Relaxed structures: Pm-3m VRh3(100) on Pmc21 AlGaN2(100) [wurtzite (11-20)]

2 cells of VRh3(100) on 1 of AlGaN2(100), with [01-1] along [001]; the film is strained by +2.0% and −4.6% in the plane and +1.3% along its normal. The learned potential PET-MAD placed the film on the substrate, for up to three pairs of terminations. DFT then relaxed up to 6 Å on each side of the interface, with the rest of the substrate held and the rest of the film rigid, and the same atoms of each slab alone.

The interface (12 Al, 12 Ga, 24 N, 24 Rh and 8 V atoms), relaxed in r2SCAN+rVV10:
80
Lattice="5.0877 0 0 0 5.4351 0 0 0 46.08" pbc="T T F"
N 3.234 1.844 6.727
N 0.689 3.591 6.727
Al 4.994 1.993 6.939
Al 2.449 3.441 6.942
Ga 2.554 0.9 8.243
Ga 0.01 4.534 8.245
N 0.597 0.937 8.295
N 3.14 4.497 8.297
Al 0.003 1.819 9.886
N 3.195 1.841 9.861
N 0.65 3.593 9.861
Al 2.546 3.615 9.887
N 0.588 0.94 11.439
Ga 2.547 0.913 11.435
Ga 0.003 4.521 11.435
N 3.132 4.494 11.439
Al 0 1.816 13.004
N 3.199 1.854 13.004
N 0.655 3.581 13.004
Al 2.544 3.619 13.004
N 0.58 0.944 14.575
Ga 2.542 0.915 14.575
N 3.124 4.491 14.575
Ga 5.086 4.52 14.575
Al 0 1.816 16.145
N 3.199 1.854 16.145
N 0.655 3.581 16.145
Al 2.544 3.619 16.145
N 0.58 0.944 17.716
Ga 2.542 0.915 17.716
N 3.124 4.491 17.716
Ga 5.086 4.52 17.716
Al 0 1.817 19.287
N 3.196 1.85 19.286
N 0.653 3.585 19.286
Al 2.544 3.618 19.287
N 0.585 0.938 20.853
Ga 2.54 0.912 20.857
N 3.129 4.497 20.853
Ga 5.084 4.523 20.856
Al 0.007 1.809 22.427
N 3.213 1.87 22.406
N 0.668 3.565 22.406
Al 2.55 3.626 22.427
N 0.606 0.879 23.942
N 3.147 4.555 23.943
Ga 2.625 1.025 24.032
Ga 0.08 4.41 24.031
V 0.507 1.213 25.784
V 3.059 4.222 25.786
Rh 3.12 1.919 26.202
Rh 0.565 3.512 26.202
Rh 1.813 0.031 27.753
Rh 4.358 5.404 27.783
Rh 1.85 2.732 28.329
Rh 4.394 2.703 28.333
Rh 3.114 1.141 29.912
Rh 0.575 4.294 29.913
V 0.574 1.374 29.98
V 3.12 4.061 29.979
Rh 1.845 0 31.874
Rh 4.388 0 31.874
Rh 1.845 2.718 31.874
Rh 4.388 2.718 31.874
V 0.573 1.359 33.783
Rh 3.116 1.359 33.783
Rh 0.573 4.077 33.783
V 3.116 4.077 33.783
Rh 1.844 0 35.652
Rh 1.843 2.716 35.653
Rh 4.388 2.718 35.652
Rh 4.387 5.434 35.653
V 0.573 1.362 37.634
Rh 3.116 1.357 37.551
Rh 0.573 4.074 37.551
V 3.117 4.08 37.634
Rh 4.391 0.001 39.362
Rh 1.847 2.718 39.362
Rh 4.391 2.715 39.362
Rh 1.847 5.433 39.362

The strained slab of Pm-3m VRh3(100) alone (24 Rh and 8 V atoms), relaxed in r2SCAN+rVV10:
32
Lattice="5.0877 0 0 0 5.4351 0 0 0 26.88" pbc="T T F"
Rh 3.123 1.527 6.814
Rh 0.575 3.901 6.812
V 0.585 1.4 7.045
V 3.13 4.04 7.046
Rh 4.398 0 8.679
Rh 1.854 5.433 8.677
Rh 1.852 2.715 8.804
Rh 4.396 2.717 8.806
V 0.582 1.343 10.732
Rh 3.125 1.329 10.669
Rh 0.582 4.102 10.669
V 3.126 4.1 10.729
Rh 1.854 0 12.569
Rh 4.397 0 12.569
Rh 1.854 2.717 12.569
Rh 4.397 2.717 12.569
V 0.582 1.359 14.478
Rh 3.126 1.359 14.478
Rh 0.582 4.076 14.478
V 3.126 4.076 14.478
Rh 1.853 0 16.347
Rh 1.852 2.715 16.348
Rh 4.397 2.717 16.347
Rh 4.396 5.433 16.348
Rh 3.125 1.356 18.246
Rh 0.582 4.074 18.246
V 0.582 1.361 18.329
V 3.126 4.079 18.329
Rh 4.4 0 20.057
Rh 1.856 2.717 20.057
Rh 4.4 2.715 20.057
Rh 1.856 5.432 20.057

The interface (12 Al, 12 Ga, 24 N, 24 Rh and 8 V atoms), relaxed in r2SCAN+rVV10:
80
Lattice="5.0877 0 0 0 5.4351 0 0 0 46.08" pbc="T T F"
N 0.616 0.947 6.766
N 3.158 4.485 6.766
Ga 2.424 0.736 6.946
Ga 4.968 4.695 6.945
Al 0.004 1.836 8.274
N 3.204 1.845 8.298
N 0.656 3.588 8.299
Al 2.545 3.597 8.272
Ga 2.541 0.906 9.899
N 0.579 0.953 9.875
N 3.122 4.481 9.875
Ga 5.083 4.528 9.899
N 3.194 1.85 11.449
Al 5.086 1.818 11.45
N 0.649 3.585 11.449
Al 2.541 3.617 11.45
N 0.58 0.944 13.018
Ga 2.542 0.915 13.018
N 3.124 4.491 13.018
Ga 5.086 4.52 13.018
Al 0 1.816 14.589
N 3.199 1.854 14.589
N 0.655 3.581 14.589
Al 2.544 3.619 14.589
N 0.58 0.944 16.159
Ga 2.542 0.915 16.159
N 3.124 4.491 16.159
Ga 5.086 4.52 16.159
Al 0 1.816 17.73
N 3.199 1.854 17.73
N 0.655 3.581 17.73
Al 2.544 3.619 17.73
N 0.586 0.941 19.295
Ga 2.544 0.914 19.302
Ga 0 4.521 19.302
N 3.129 4.494 19.295
Al 0.002 1.819 20.862
N 3.2 1.85 20.872
N 0.656 3.585 20.872
Al 2.546 3.615 20.862
N 0.601 0.929 22.411
N 3.144 4.506 22.411
Ga 2.546 0.908 22.451
Ga 0.002 4.527 22.451
Al 0.05 1.769 23.991
N 3.224 1.879 23.98
N 0.679 3.557 23.98
Al 2.593 3.665 23.991
V 3.067 1.439 25.83
V 0.52 3.998 25.829
Rh 0.584 0.943 26.184
Rh 3.117 4.49 26.185
Rh 4.359 2.68 27.795
Rh 1.815 2.756 27.808
Rh 1.861 0.019 28.273
Rh 4.405 5.418 28.269
V 3.125 1.358 29.942
Rh 0.576 1.528 29.909
Rh 3.123 3.909 29.908
V 0.581 4.081 29.944
Rh 1.851 0.001 31.843
Rh 4.395 0.001 31.843
Rh 1.851 2.719 31.843
Rh 4.395 2.719 31.843
Rh 0.579 1.36 33.752
V 3.123 1.36 33.752
V 0.579 4.077 33.752
Rh 3.123 4.077 33.752
Rh 4.394 0.001 35.62
Rh 1.85 2.718 35.62
Rh 4.393 2.717 35.622
Rh 1.849 5.434 35.622
Rh 0.579 1.357 37.52
Rh 3.123 4.075 37.52
V 3.123 1.363 37.603
V 0.579 4.08 37.603
Rh 1.853 0.001 39.331
Rh 1.853 2.716 39.331
Rh 4.397 2.719 39.331
Rh 4.397 5.434 39.331

The interface (12 Al, 12 Ga, 24 N, 24 Rh and 8 V atoms), relaxed in r2SCAN+rVV10:
80
Lattice="5.0877 0 0 0 5.4351 0 0 0 46.08" pbc="T T F"
N 0.616 0.947 6.753
N 3.158 4.485 6.753
Ga 2.424 0.736 6.933
Ga 4.968 4.695 6.932
Al 0.004 1.836 8.261
N 3.204 1.845 8.286
N 0.656 3.588 8.287
Al 2.545 3.597 8.259
Ga 2.541 0.906 9.886
N 0.579 0.953 9.863
N 3.122 4.481 9.862
Ga 5.083 4.528 9.886
N 3.194 1.85 11.436
Al 5.086 1.818 11.437
N 0.649 3.585 11.436
Al 2.541 3.617 11.437
N 0.58 0.944 13.005
Ga 2.542 0.915 13.005
N 3.124 4.491 13.005
Ga 5.086 4.52 13.005
Al 0 1.816 14.576
N 3.199 1.854 14.576
N 0.655 3.581 14.576
Al 2.544 3.619 14.576
N 0.58 0.944 16.146
Ga 2.542 0.915 16.146
N 3.124 4.491 16.146
Ga 5.086 4.52 16.146
Al 0 1.816 17.717
N 3.199 1.854 17.717
N 0.655 3.581 17.717
Al 2.544 3.619 17.717
N 0.591 0.937 19.28
Ga 2.549 0.908 19.285
Ga 0.005 4.517 19.287
N 3.135 4.489 19.285
Al 0.013 1.815 20.841
Al 2.557 3.601 20.845
N 3.21 1.835 20.861
N 0.666 3.58 20.859
N 0.62 0.926 22.397
Ga 2.562 0.875 22.436
Ga 0.017 4.529 22.439
N 3.163 4.479 22.406
Al 0.03 1.841 23.906
N 3.268 1.834 23.938
N 0.726 3.569 23.941
Al 2.574 3.552 23.919
Rh 3.427 1.43 26.011
Rh 0.828 4.066 26.002
Rh 0.912 1.37 26.184
Rh 3.412 4.175 26.18
V 4.7 2.705 27.816
Rh 4.719 0.086 27.943
Rh 2.163 2.805 27.944
V 2.162 5.419 27.883
Rh 3.441 1.418 29.845
Rh 0.898 1.419 29.855
Rh 0.901 4.133 29.852
Rh 3.445 4.135 29.851
V 2.172 0.051 31.718
Rh 4.716 0.051 31.718
Rh 2.172 2.769 31.718
V 4.716 2.769 31.718
Rh 0.9 1.41 33.627
Rh 3.444 1.41 33.627
Rh 0.9 4.128 33.627
Rh 3.444 4.128 33.627
Rh 4.715 0.049 35.532
V 2.174 0.055 35.455
Rh 2.171 2.767 35.532
V 4.718 2.773 35.455
Rh 0.9 1.408 37.45
Rh 3.444 4.125 37.45
Rh 3.443 1.408 37.451
Rh 0.899 4.125 37.451
V 2.179 0.054 39.172
V 4.723 2.772 39.172
Rh 4.71 0.05 39.367
Rh 2.166 2.768 39.367

The strained slab of Pm-3m VRh3(100) alone (24 Rh and 8 V atoms), relaxed in r2SCAN+rVV10:
32
Lattice="5.0877 0 0 0 5.4351 0 0 0 26.88" pbc="T T F"
Rh 1.24 0.999 6.77
Rh 3.785 1.743 6.763
Rh 0.654 3.717 6.769
Rh 3.198 4.46 6.762
Rh 4.758 0.011 8.625
Rh 2.22 2.727 8.625
V 4.763 2.717 8.707
V 2.215 5.43 8.706
Rh 3.468 1.331 10.566
Rh 0.925 1.397 10.565
Rh 3.51 4.049 10.566
Rh 0.966 4.115 10.565
V 2.217 0.005 12.464
Rh 4.761 0.005 12.464
Rh 2.217 2.722 12.464
V 4.761 2.722 12.464
Rh 0.945 1.363 14.372
Rh 3.489 1.363 14.372
Rh 0.945 4.081 14.372
Rh 3.489 4.081 14.372
V 2.22 0.008 16.201
V 4.763 2.726 16.201
Rh 4.76 0.003 16.278
Rh 2.217 2.72 16.278
Rh 0.945 1.361 18.195
Rh 3.488 1.361 18.196
Rh 0.945 4.079 18.196
Rh 3.489 4.078 18.195
V 2.225 0.007 19.918
V 4.769 2.725 19.918
Rh 4.755 0.003 20.112
Rh 2.211 2.721 20.112
